Relaxed surfaces of PbHfIn9ScB12O36 (P3)

Miller indices refer to the conventional cell with roughly a = 4.9 Å, c = 31.7 Å. A slab's termination, or an adsorbate's site, needn't be the most stable one. Unless it was free, the lattice is the bulk crystal's, which may come from another functional.

A (0001) slab (24 B, 2 Hf, 18 In, 72 O, 2 Pb and 2 Sc atoms), relaxed in r2SCAN with the first 90 atoms held:
120
Lattice="4.8589 0 0 0 8.4159 0 0 0 46.7287" pbc="T T F"
B 0 0 12.135
O 4.203 1.216 12.132
O 1.704 3.032 12.132
B 2.429 4.208 12.135
O 3.81 4.168 12.132
O 1.774 5.424 12.132
O 4.134 7.24 12.132
O 1.381 8.376 12.132
In 2.429 1.403 13.42
In 0 5.611 13.42
O 0.686 1.61 14.692
B 0 2.805 14.695
O 3.481 2.809 14.692
O 0.693 3.997 14.692
O 3.115 5.818 14.692
O 1.051 7.017 14.692
B 2.429 7.013 14.695
O 3.122 8.205 14.692
In 0 0 15.998
In 2.429 4.208 15.998
O 1.747 0.206 17.265
B 2.429 1.403 17.269
O 3.807 1.41 17.265
O 1.734 2.592 17.265
O 4.177 4.414 17.265
B 0 5.611 17.269
O 1.378 5.618 17.265
O 4.163 6.8 17.265
In 0 2.805 18.572
In 2.429 7.013 18.572
B 0 0 19.843
O 3.481 0.008 19.839
O 0.696 1.189 19.839
O 3.111 3.011 19.839
O 1.052 4.216 19.839
B 2.429 4.208 19.843
O 3.125 5.397 19.839
O 0.682 7.219 19.839
In 2.429 1.403 21.146
In 0 5.611 21.146
O 4.177 1.608 22.413
B 0 2.805 22.417
O 1.378 2.813 22.413
O 4.163 3.994 22.413
O 1.747 5.816 22.413
B 2.429 7.013 22.417
O 3.807 7.021 22.413
O 1.734 8.202 22.413
In 0 0 23.72
In 2.429 4.208 23.72
O 3.111 0.205 24.987
O 1.052 1.411 24.987
B 2.429 1.403 24.991
O 3.125 2.592 24.987
O 0.682 4.413 24.987
B 0 5.611 24.991
O 3.481 5.619 24.987
O 0.696 6.8 24.987
In 0 2.805 26.294
In 2.429 7.013 26.294
B 0 0 27.565
O 1.378 0.008 27.561
O 4.163 1.189 27.561
O 1.748 3.011 27.561
B 2.429 4.208 27.565
O 3.807 4.216 27.561
O 1.734 5.397 27.561
O 4.177 7.219 27.561
In 2.429 1.403 28.868
In 0 5.611 28.868
O 0.682 1.608 30.135
B 0 2.805 30.139
O 3.481 2.813 30.135
O 0.696 3.994 30.135
O 3.111 5.816 30.135
O 1.052 7.021 30.135
B 2.429 7.013 30.139
O 3.125 8.202 30.135
In 0 0 31.442
In 2.429 4.208 31.442
O 1.748 0.205 32.708
B 2.429 1.403 32.713
O 3.807 1.412 32.708
O 1.733 2.591 32.708
O 4.178 4.413 32.708
B 0 5.611 32.713
O 1.378 5.62 32.708
O 4.162 6.799 32.708
In 0 2.805 34.019
In 2.429 7.013 34.019
Pb 0.314 0.01 7.924
O 0.817 6.784 9.516
O 1.067 1.528 9.568
B 0.007 5.642 9.6
O 3.525 5.817 9.63
O 2.996 0.162 9.732
B 2.456 1.413 9.655
O 3.237 2.508 9.701
O 0.581 4.429 9.734
Hf 0.006 2.854 10.759
Hf 2.446 6.973 10.777
O 3.49 0.028 35.238
O 0.726 1.177 35.244
B 0.006 0.008 35.252
O 3.079 3 35.251
B 2.422 4.204 35.261
O 1.041 4.253 35.269
O 3.142 5.387 35.275
O 0.663 7.205 35.255
Sc 4.856 5.663 36.537
Sc 2.442 1.342 36.567
O 4.023 1.762 37.742
O 1.903 8.179 37.706
O 1.361 2.713 37.759
B 4.845 2.81 37.771
O 1.639 5.821 37.847
B 2.442 6.955 37.81
O 4.297 4.093 37.873
O 3.781 6.78 37.856
Pb 2.425 4.141 39.102

A (0001) slab (12 B, 1 Hf, 9 In, 36 O, 1 Pb and 1 Sc atoms), relaxed in r2SCAN with the first 40 atoms held:
60
Lattice="4.8589 0 0 -2.4295 4.2079 0 0 0 44.6051" pbc="T T F"
O 0.686 1.61 12.568
O -1.378 2.809 12.568
B 0 2.805 12.571
O 0.693 3.997 12.568
In 0 0 13.875
O 1.747 0.206 15.141
B 2.429 1.403 15.145
O 3.807 1.41 15.141
O 1.734 2.592 15.141
In 0 2.805 16.449
B 0 0 17.72
O 3.481 0.008 17.715
O 0.696 1.189 17.715
O 3.111 3.011 17.715
In 2.429 1.403 19.023
O -0.682 1.608 20.289
B 0 2.805 20.294
O 1.378 2.813 20.289
O -0.696 3.994 20.289
In 0 0 21.597
O 3.111 0.205 22.863
O 1.052 1.411 22.863
B 2.429 1.403 22.867
O 3.125 2.592 22.863
In 0 2.805 24.171
B 0 0 25.441
O 1.378 0.008 25.437
O 4.163 1.189 25.437
O 1.748 3.011 25.437
In 2.429 1.403 26.745
O 0.682 1.608 28.011
O -1.378 2.813 28.011
B 0 2.805 28.015
O 0.696 3.994 28.011
In 0 0 29.319
O 1.748 0.205 30.585
B 2.429 1.403 30.589
O 3.807 1.412 30.585
O 1.733 2.591 30.585
In 0 2.805 31.895
O 2.98 0.165 7.534
B 2.429 1.403 7.48
O 1.082 1.545 7.534
O 3.226 2.498 7.534
Hf 0 2.805 8.596
B 0 0 10.013
O -0.642 1.222 10.019
O 1.692 3.04 10.019
O -1.05 4.153 10.019
In 2.429 1.403 11.264
B 0 0 33.167
O 3.48 0.029 33.179
O 0.715 1.18 33.179
O 3.094 2.999 33.179
Sc 2.429 1.403 34.411
O -0.773 1.667 35.706
O 1.372 2.706 35.706
B 0 2.805 35.684
O -0.6 4.044 35.706
Pb 0 0 37.128

A (10-10) slab (36 B, 3 Hf, 27 In, 108 O, 3 Pb and 3 Sc atoms), relaxed in r2SCAN with the first 60 atoms held:
180
Lattice="4.8589 0 0 0 31.7287 0 0 0 26.6484" pbc="T T F"
O 1.747 9.486 11.708
O 3.111 17.208 11.708
O 1.748 24.929 11.709
O 2.956 1.848 11.768
B 0 4.356 11.914
In 0 8.219 11.914
B 0 12.064 11.914
O 3.481 12.06 11.906
In 0 15.941 11.914
B 0 19.786 11.914
O 1.378 19.782 11.906
In 0 23.663 11.914
B 0 27.491 11.914
O 3.48 27.5 11.888
Pb 0 31.45 11.914
O 1.381 4.353 11.954
O 3.122 6.913 12.125
O 1.734 14.634 12.127
O 3.125 22.356 12.127
O 1.896 30.048 12.054
O 4.134 4.353 13.089
O 0.682 12.06 13.111
O 4.177 19.782 13.111
O 0.667 27.5 13.12
Hf 2.429 2.971 13.316
O 1.051 6.913 13.312
B 2.429 6.916 13.316
In 2.429 10.793 13.316
B 2.429 14.638 13.316
O 3.807 14.634 13.308
In 2.429 18.515 13.316
O 1.052 22.356 13.308
B 2.429 22.36 13.316
In 2.429 26.24 13.316
B 2.429 30.018 13.316
O 4.163 9.486 13.529
O 0.696 17.208 13.53
O 4.162 24.929 13.53
O 3.789 30.048 13.485
O 0.826 1.848 13.635
O 1.603 30.048 14.409
O 3.507 1.848 14.546
O 3.115 6.913 14.512
O 1.747 14.634 14.513
O 3.111 22.356 14.513
B 0 1.845 14.719
In 0 5.641 14.719
B 0 9.49 14.719
O 1.378 9.486 14.711
In 0 13.367 14.719
B 0 17.212 14.719
O 3.481 17.208 14.711
In 0 21.089 14.719
B 0 24.934 14.719
O 1.378 24.929 14.71
Sc 0 28.761 14.719
O 1.774 4.353 14.906
O 3.125 12.06 14.932
O 1.734 19.782 14.932
O 3.141 27.5 14.94
O 3.375 10.141 7.496
O 1.254 11.357 7.495
O 1.478 17.858 7.495
O 3.603 19.061 7.495
O 3.384 25.582 7.505
O 1.25 26.772 7.493
O 1.303 2.659 7.601
Pb 2.392 31.677 7.693
O 3.481 3.743 7.826
O 0.618 7.447 7.83
O 4.239 15.162 7.803
O 0.63 22.867 7.805
In 2.456 8.337 7.908
B 2.516 11.228 7.887
In 2.403 16.06 7.895
B 2.341 18.942 7.889
In 2.453 23.79 7.904
B 2.514 26.66 7.893
O 4.462 30.901 7.935
B 2.164 3.627 8.052
O 3.144 12.066 8.825
O 1.718 19.777 8.83
O 3.109 27.508 8.837
O 1.523 4.442 9.014
O 3.517 6.905 9.011
B 0.05 7.081 9.013
O 1.339 14.612 8.982
B 4.806 14.79 8.982
O 3.521 22.329 8.98
B 0.054 22.506 8.982
Hf 4.815 2.946 9.087
In 0.002 10.847 9.051
In 4.854 18.567 9.057
In 0.004 26.324 9.079
B 0.068 30.339 9.065
O 1.448 30.176 9.218
O 1.638 9.505 9.434
O 3.227 17.204 9.434
O 1.622 24.928 9.438
O 3.328 1.502 9.457
O 0.703 6.955 10.236
O 4.149 14.637 10.2
O 0.707 22.352 10.204
O 4.128 30.015 10.158
O 1.1 1.69 10.282
In 2.427 13.354 10.431
In 2.434 21.08 10.431
O 3.791 24.885 10.449
Sc 2.472 28.817 10.404
B 2.443 1.678 10.498
In 2.439 5.642 10.463
B 2.423 9.503 10.539
O 3.795 9.463 10.461
O 1.065 17.165 10.453
B 2.438 17.211 10.538
B 2.418 24.937 10.536
O 4.185 4.303 10.706
O 0.699 12.08 10.721
O 4.158 19.796 10.722
O 0.734 27.52 10.74
O 4.18 9.473 15.922
O 0.683 17.186 15.922
O 4.171 24.907 15.919
O 0.486 1.854 16.029
B 2.402 4.339 16.1
B 2.438 12.062 16.093
B 2.42 19.775 16.093
O 1.055 27.507 16.148
B 2.427 27.484 16.092
O 3.78 4.355 16.246
In 2.419 8.265 16.166
O 1.064 12.102 16.171
In 2.432 15.957 16.189
O 3.794 19.818 16.171
In 2.432 23.649 16.167
Pb 2.471 31.349 16.216
O 0.722 6.902 16.43
O 4.131 14.622 16.446
O 0.723 22.328 16.438
O 4.408 30.019 16.479
O 1.585 4.346 17.192
O 3.212 12.055 17.208
O 1.645 19.763 17.208
O 3.186 27.508 17.231
Hf 4.847 2.951 17.601
B 0.025 6.794 17.624
O 3.499 6.981 17.595
In 0.002 10.747 17.586
O 1.338 14.661 17.639
In 4.855 18.45 17.584
B 0.053 22.185 17.647
O 3.523 22.368 17.636
In 0.013 26.136 17.569
B 4.808 14.476 17.651
B 0.092 29.775 17.733
O 1.698 9.484 17.807
O 3.152 17.198 17.811
O 1.715 24.858 17.777
O 1.477 29.938 17.869
O 3.333 1.735 18.169
In 2.411 5.599 18.689
B 2.344 10.322 18.739
In 2.397 13.236 18.729
B 2.511 18.038 18.745
In 2.462 20.942 18.725
B 2.335 25.674 18.734
O 0.556 6.412 18.822
O 4.261 14.073 18.835
O 0.606 21.795 18.832
Sc 2.483 28.495 18.806
O 4.261 29.362 18.83
B 2.603 2.666 18.857
O 1.276 2.58 19.08
O 3.387 3.837 19.13
O 3.606 10.167 19.121
O 1.495 11.41 19.14
O 1.248 17.892 19.129
O 3.365 19.123 19.144
O 3.614 25.577 19.106
O 1.505 26.741 19.148

A (0001) slab (36 B, 3 Hf, 27 In, 108 O, 3 Pb and 3 Sc atoms), relaxed in r2SCAN with the first 135 atoms held:
180
Lattice="8.4159 0 0 4.2079 7.2884 0 0 0 46.7287" pbc="T T F"
B 0 0 12.135
O 1.216 0.655 12.132
O 7.24 0.725 12.132
O 4.168 1.049 12.132
B 4.208 2.429 12.135
O 5.424 3.085 12.132
O 3.032 3.155 12.132
O 8.376 3.478 12.132
B 8.416 4.859 12.135
O 9.632 5.514 12.132
O 7.24 5.584 12.132
O 4.168 5.908 12.132
In 5.611 0 13.42
In 1.403 2.429 13.42
In 5.611 4.859 13.42
B 2.805 0 14.695
O 2.809 1.378 14.692
O 5.818 1.744 14.692
O 8.205 1.737 14.692
B 7.013 2.429 14.695
O 7.017 3.808 14.692
O 3.997 4.166 14.692
O 10.025 4.173 14.692
B 2.805 4.859 14.695
O 11.225 6.237 14.692
O 5.818 6.603 14.692
O 8.205 6.596 14.692
In 0 0 15.998
In 4.208 2.429 15.998
In 8.416 4.859 15.998
B 5.611 0 17.269
O 4.414 0.682 17.265
O 6.8 0.696 17.265
O 1.41 1.052 17.265
B 1.403 2.429 17.269
O 2.592 3.125 17.265
O 8.621 3.112 17.265
O 5.618 3.481 17.265
B 5.611 4.859 17.269
O 4.414 5.541 17.265
O 6.8 5.554 17.265
O 9.826 5.911 17.265
In 2.805 0 18.572
In 7.013 2.429 18.572
In 2.805 4.859 18.572
B 0 0 19.843
O 8.424 1.378 19.839
O 3.011 1.747 19.839
O 5.397 1.734 19.839
B 4.208 2.429 19.843
O 4.216 3.807 19.839
O 7.219 4.177 19.839
O 9.605 4.163 19.839
B 8.416 4.859 19.843
O 8.424 6.237 19.839
O 5.397 6.593 19.839
O 11.427 6.606 19.839
In 5.611 0 21.146
In 1.403 2.429 21.146
In 5.611 4.859 21.146
B 2.805 0 22.417
O 1.608 0.682 22.413
O 3.994 0.696 22.413
O 7.021 1.052 22.413
B 7.013 2.429 22.417
O 5.816 3.111 22.413
O 8.202 3.125 22.413
O 2.813 3.481 22.413
B 2.805 4.859 22.417
O 10.024 5.541 22.413
O 3.994 5.555 22.413
O 7.021 5.911 22.413
In 0 0 23.72
In 4.208 2.429 23.72
In 8.416 4.859 23.72
B 5.611 0 24.991
O 5.619 1.378 24.987
O 2.592 1.734 24.987
O 8.621 1.747 24.987
B 1.403 2.429 24.991
O 9.827 3.807 24.987
O 4.413 4.177 24.987
O 6.8 4.163 24.987
B 5.611 4.859 24.991
O 5.619 6.237 24.987
O 8.621 6.606 24.987
O 11.008 6.593 24.987
In 2.805 0 26.294
In 7.013 2.429 26.294
In 2.805 4.859 26.294
B 0 0 27.565
O 1.189 0.696 27.561
O 7.219 0.682 27.561
O 4.216 1.052 27.561
B 4.208 2.429 27.565
O 3.011 3.111 27.561
O 5.397 3.125 27.561
O 8.424 3.481 27.561
B 8.416 4.859 27.565
O 7.219 5.541 27.561
O 9.605 5.555 27.561
O 4.216 5.911 27.561
In 5.611 0 28.868
In 1.403 2.429 28.868
In 5.611 4.859 28.868
B 2.805 0 30.139
O 2.813 1.378 30.135
O 5.816 1.748 30.135
O 8.202 1.734 30.135
B 7.013 2.429 30.139
O 7.021 3.807 30.135
O 3.994 4.163 30.135
O 10.024 4.177 30.135
B 2.805 4.859 30.139
O 11.229 6.237 30.135
O 5.816 6.606 30.135
O 8.202 6.592 30.135
In 0 0 31.442
In 4.208 2.429 31.442
In 8.416 4.859 31.442
B 5.611 0 32.713
O 4.413 0.681 32.708
O 6.799 0.697 32.708
O 1.412 1.052 32.708
B 1.403 2.429 32.713
O 2.591 3.126 32.708
O 8.621 3.111 32.708
O 5.62 3.481 32.708
B 5.611 4.859 32.713
O 4.413 5.54 32.708
O 6.799 5.556 32.708
O 9.828 5.91 32.708
In 2.805 0 34.019
In 7.013 2.429 34.019
In 2.805 4.859 34.019
Pb 0 0 8.256
B 5.633 0.022 9.632
O 5.844 1.357 9.626
O 2.461 1.549 9.626
O 8.545 1.83 9.568
B 1.411 2.399 9.632
O 4.319 4.382 9.626
B 5.58 4.867 9.632
O 5.728 6.262 9.568
O 10.975 6.485 9.568
O 9.934 3.734 9.734
O 6.682 4.107 9.734
O 8.631 6.736 9.734
Hf 2.867 0 10.792
Hf 6.982 2.483 10.792
Hf 2.774 4.805 10.792
O 8.45 1.376 35.242
B 4.208 2.429 35.249
O 5.383 6.571 35.242
O 11.415 6.63 35.242
B 0 0 35.251
O 5.384 1.713 35.259
O 2.999 1.769 35.259
O 4.24 3.806 35.259
O 9.595 4.137 35.267
O 7.201 4.199 35.267
B 8.416 4.859 35.263
O 8.451 6.241 35.267
Sc 5.68 0.012 36.552
Sc 1.378 2.363 36.552
Sc 5.565 4.913 36.552
O 1.761 0.814 37.733
O 6.831 1.118 37.733
O 4.033 5.357 37.733
B 2.824 0.016 37.787
B 6.99 2.438 37.787
O 8.231 3.053 37.771
B 2.809 4.835 37.787
O 10.072 5.602 37.771
O 6.944 5.922 37.771
O 4.111 0.546 37.909
O 5.888 3.287 37.909
O 2.625 3.455 37.909
Pb 4.208 2.429 39.11
Pb 8.416 4.859 39.053

A (10-11) slab (36 B, 3 Hf, 27 In, 108 O, 3 Pb and 3 Sc atoms), relaxed in r2SCAN with the first 65 atoms held:
180
Lattice="4.8589 0 0 2.4295 32.0065 0 0 0 27.3585" pbc="T T F"
O 4.178 24.187 11.439
O 5.555 21.58 11.516
In 2.429 22.905 11.476
O 1.378 13.77 11.671
B 4.859 13.773 11.68
O 0.686 5.958 11.85
O 4.203 3.369 11.903
In 2.429 4.67 11.887
B 2.429 26.699 11.979
O 5.91 26.711 11.955
O 3.125 16.293 12.229
In 4.859 17.617 12.19
O 1.748 18.899 12.152
B 2.429 8.486 12.394
O 3.807 8.483 12.385
O 4.326 29.215 12.455
Pb 2.429 30.623 12.5
O 2.956 0.745 12.635
O 3.481 21.425 12.687
B 4.859 21.428 12.695
O 5.555 11.005 12.943
In 2.429 12.329 12.903
O 4.177 13.612 12.866
O 1.381 3.203 13.149
B 4.859 3.212 13.109
O 6.592 23.947 13.245
In 4.859 25.275 13.205
O 3.096 26.549 13.177
B 2.429 16.141 13.409
O 5.911 16.137 13.4
In 4.859 7.041 13.617
O 1.747 8.324 13.58
O 3.122 5.719 13.654
B 4.859 29.02 13.702
In 2.429 19.984 13.919
O 5.541 21.267 13.881
O 6.218 29.027 13.873
O 4.163 18.66 13.958
O 3.481 10.85 14.114
B 4.859 10.853 14.122
Hf 2.429 1.655 14.317
O 4.134 3.054 14.274
B 2.429 23.795 14.424
O 3.807 23.792 14.414
O 0.826 0.499 14.485
In 4.859 14.696 14.632
O 3.111 15.979 14.595
O 1.734 13.372 14.672
O 1.051 5.563 14.832
B 2.429 5.565 14.836
O 4.033 28.906 14.789
Sc 2.429 27.589 14.927
O 5.57 26.31 14.981
B 4.859 18.508 15.138
O 6.237 18.505 15.129
In 2.429 9.409 15.346
O 5.541 10.691 15.309
O 3.507 0.379 15.389
O 4.163 8.085 15.385
B 4.859 0.353 15.56
In 4.859 22.351 15.647
O 6.607 23.633 15.611
O 3.125 21.027 15.687
O 3.807 13.217 15.843
B 2.429 13.22 15.851
O 3.893 13.718 7.425
O 1.858 4.571 7.73
O 3.336 26.54 7.693
O 3.941 7.206 7.768
Pb 4.048 31.427 7.831
In 4.82 5.317 7.955
O 1.178 8.468 7.966
O 5.463 17.41 7.998
B 2.843 13.368 8.146
O 3.367 20.135 8.079
In 2.442 18.296 8.216
B 4.775 8.238 8.314
O 6.107 21.337 8.255
O 0.753 1.374 8.367
B 4.381 26.241 8.448
O 6.825 30.58 8.413
O 1.827 14.15 8.605
B 2.512 21.164 8.624
O 2.989 12.039 8.771
O 3.763 3.765 8.852
B 2.376 3.973 8.852
In 5.068 12.906 8.904
O 5.358 27.077 8.881
O 3.5 16.693 9.09
B 4.894 16.872 9.107
O 4.241 24.949 9.147
O 4.113 8.948 9.343
In 2.155 25.952 9.263
In 2.437 7.63 9.374
B 2.408 29.931 9.491
O 0.768 6.33 9.6
In 4.853 20.601 9.718
O 3.146 21.863 9.663
O 3.79 29.787 9.675
Hf 4.918 2.124 9.94
O 1.062 11.322 9.899
B 2.42 11.497 9.937
O 1.618 19.195 9.898
O 1.661 3.688 10.005
O 6.218 24.273 10.202
O 3.269 1.048 10.285
O 5.55 16.537 10.291
B 4.859 24.445 10.288
O 4.172 13.986 10.502
In 2.443 15.327 10.452
O 6.489 29.445 10.545
O 3.487 6.121 10.62
B 4.861 6.139 10.702
Sc 4.812 28.386 10.653
O 3.148 26.919 10.825
O 3.785 19.009 10.884
O 3.16 11.273 11.045
B 2.412 19.056 10.992
O 1.085 0.955 11.228
O 1.752 8.669 11.208
In 4.85 9.88 11.159
B 2.443 0.92 11.35
O 3.101 5.375 16.027
O 1.782 2.817 16.127
In 4.867 4.177 16.058
O 3.479 26.15 16.112
B 4.851 26.099 16.128
O 4.176 18.349 16.321
O 5.673 15.714 16.4
B 4.854 7.907 16.53
In 2.477 17.054 16.468
O 1.367 7.935 16.603
O 6.689 28.615 16.656
B 2.435 20.862 16.838
Pb 4.785 29.847 16.788
O 0.457 0.171 16.872
O 5.922 20.898 16.913
O 1.725 12.965 16.99
O 3.151 10.314 17.214
In 4.783 11.806 17.244
B 2.432 2.669 17.32
O 5.527 25.909 17.315
O 3.822 2.649 17.399
O 4.148 23.289 17.503
In 2.473 24.687 17.491
O 4.095 7.712 17.636
B 5.055 15.5 17.644
O 3.67 15.671 17.667
O 0.722 5.135 17.85
In 2.409 6.44 17.856
O 3.208 20.7 17.939
B 2.241 28.391 17.985
In 4.862 19.351 18.149
O 1.724 18.121 18.19
O 3.619 28.399 18.152
Hf 0.146 1.293 18.393
B 2.466 10.064 18.393
O 1.082 10.285 18.425
O 1.733 2.409 18.472
In 2.617 14.073 18.617
O 5.731 15.121 18.749
B 4.807 23.022 18.697
O 6.191 23.226 18.735
B 4.923 5.817 18.899
O 3.926 12.621 18.937
Sc 4.676 26.863 18.917
O 6.216 28.281 18.976
O 3.237 25.67 19.128
O 3.665 5.565 19.249
B 2.348 18.807 19.246
In 4.885 8.729 19.291
O 0.901 6.832 19.468
O 2.984 9.45 19.506
O 3.609 18.628 19.62
In 2.4 21.66 19.607
O 3.718 31.99 19.683
B 2.47 0.372 19.824
O 6.341 19.82 19.792
O 4.249 22.495 19.826
O 3.663 0.768 19.884

A (01-11) slab (36 B, 3 Hf, 27 In, 108 O, 3 Pb and 3 Sc atoms), relaxed in r2SCAN with the first 71 atoms held:
180
Lattice="4.8589 0 0 -2.4295 32.0065 0 0 0 28.4373" pbc="T T F"
O 3.115 7.195 11.723
O 0.682 17.585 11.761
O -1.762 27.973 11.808
O 1.359 30.547 11.835
In 0 5.961 12.095
In 2.429 16.356 12.132
In 0 26.75 12.168
O 3.507 2.178 12.423
O 1.774 4.709 12.45
O -0.696 15.088 12.515
B 0 2.197 12.594
O 1.052 12.507 12.634
B 2.429 12.513 12.641
O 1.733 25.479 12.552
O -1.378 22.898 12.671
B 0 22.904 12.678
O -0.682 9.93 12.776
O 1.748 20.321 12.814
O -0.826 30.668 12.751
In 2.429 8.701 13.147
In 0 19.092 13.184
Sc 2.429 29.433 13.227
O 0.693 7.434 13.528
O 3.125 17.824 13.567
O 0.712 28.212 13.613
B 2.429 4.872 13.655
O 3.81 4.874 13.695
B 0 15.249 13.693
O 1.378 15.243 13.686
O -1.052 25.634 13.722
B 2.429 25.639 13.73
O 0.526 2.366 13.84
O 3.111 12.666 13.829
O 0.682 23.057 13.866
In 0 11.437 14.199
In 2.429 21.828 14.236
Pb 2.429 0.277 14.264
O 1.734 10.169 14.582
O -0.696 20.56 14.619
O 1.896 30.912 14.588
B 0 7.593 14.709
O 3.481 7.59 14.705
O 1.052 17.979 14.738
B 2.429 17.985 14.745
O 1.704 5.023 14.821
O -1.379 28.364 14.758
B 0 28.359 14.785
O -0.682 15.402 14.881
O 1.748 25.793 14.918
Hf 0 3.683 15.227
In 2.429 14.173 15.251
In 0 24.564 15.288
O 0.696 12.905 15.634
O 3.255 2.612 15.691
O -1.734 23.296 15.671
B 2.429 10.33 15.761
O 3.807 10.325 15.754
B 0 20.721 15.798
O 1.378 20.715 15.79
B 2.429 31.048 15.843
O 0.686 7.748 15.894
O 3.111 18.138 15.933
O 0.667 28.526 15.98
O -1.07 31.1 16.006
In 2.429 6.514 16.267
In 0 16.909 16.303
In 2.429 27.303 16.34
O 1.078 2.731 16.594
O 4.203 5.262 16.621
O 1.734 15.641 16.687
O -0.697 26.032 16.724
O -1.311 29.099 7.423
O 1.426 27.887 7.529
B 2.246 29.054 7.708
O -0.633 25.285 8.218
In 2.426 26.244 8.2
O 3.699 11.203 8.366
O 1.255 21.506 8.382
O 1.54 30.053 8.353
O 0.953 9.991 8.515
O -1.464 20.351 8.553
B 0.101 11.126 8.761
B 2.517 21.479 8.797
Sc -0.038 28.873 8.93
In 0.04 8.257 9.177
In 2.457 18.669 9.228
O 1.345 3.983 9.328
O 3.072 7.341 9.261
O 0.68 17.64 9.307
O 3.763 14.357 9.373
O 1.341 24.932 9.442
B -0.048 25.122 9.432
O 3.081 1.498 9.64
O 0.747 12.079 9.581
O 3.117 22.43 9.623
O -1.606 27.577 9.564
B 0.225 4.183 9.829
B 2.639 14.63 9.83
Pb 2.263 31.713 9.874
In 2.439 10.861 9.955
In 0.008 21.331 10.015
O -0.504 30.265 10.384
O 4.035 4.5 10.491
O 1.087 6.974 10.456
B 2.486 7.149 10.478
O 4.067 9.611 10.525
O 1.605 14.926 10.523
O 3.522 17.293 10.476
B 0.063 17.51 10.509
O 1.074 27.688 10.529
O 1.594 19.97 10.576
B 2.443 27.762 10.641
O -0.69 25.156 10.667
Hf 2.502 2.775 10.819
In 0.016 13.484 11.057
In 2.423 23.991 11.065
O 3.086 12.389 11.43
O 0.794 2.03 11.488
O 1.365 9.727 11.529
O -1.083 20.06 11.544
O 0.708 22.726 11.502
B -0.008 9.771 11.625
B -0.007 30.47 11.644
B 2.406 20.148 11.655
B 2.431 2.759 16.78
B -0.002 13.129 16.808
O 3.477 13.104 16.81
B 2.449 23.457 16.824
O 1.733 10.489 16.934
O 1.077 23.528 16.91
O 1.63 31.273 16.948
O -0.682 20.869 16.988
In -0.015 9.317 17.377
In 2.486 19.64 17.469
Sc -0.042 30.249 17.538
B -0.025 5.415 17.807
O 3.143 7.985 17.778
O 0.833 18.314 17.763
O 1.352 5.452 17.943
O 0.733 13.364 17.922
B 2.405 15.677 17.871
O -1.079 15.823 17.865
O -1.614 23.615 17.913
O -1.584 28.657 17.929
B -0.063 26.09 17.967
O 1.334 26.288 17.987
O 2.92 2.978 18.057
In 2.364 12.017 18.43
In 0.011 22.315 18.47
B 2.289 29.044 18.646
Pb -0.029 0.677 18.741
O 4.045 10.707 18.757
O 1.742 21.155 18.846
O -0.726 31.482 18.813
O 4.021 5.573 18.888
O 1.069 8.22 18.934
B 2.454 8.044 18.982
B 0.209 18.41 19.02
O -1.173 18.606 19.004
O 1.762 15.601 19.081
In 2.389 24.961 19.24
O -0.657 25.916 19.181
O 1.218 29.385 19.171
Hf 2.424 4.248 19.481
In -0.164 14.688 19.508
B -0.168 11.652 19.588
B 2.359 22.108 19.674
O 3.857 12.76 19.846
O 1.489 23.235 19.917
O 1.1 11.523 19.973
O -1.24 22.047 20.084
O 0.911 3.111 20.197
In -0.015 7.01 20.216
O 2.987 7.827 20.218
O 0.899 18.278 20.172
In 2.637 17.22 20.272
B 0.181 4.122 20.759
O 0.963 5.321 20.876
O -0.86 15.938 20.948
O 3.714 4.067 20.994
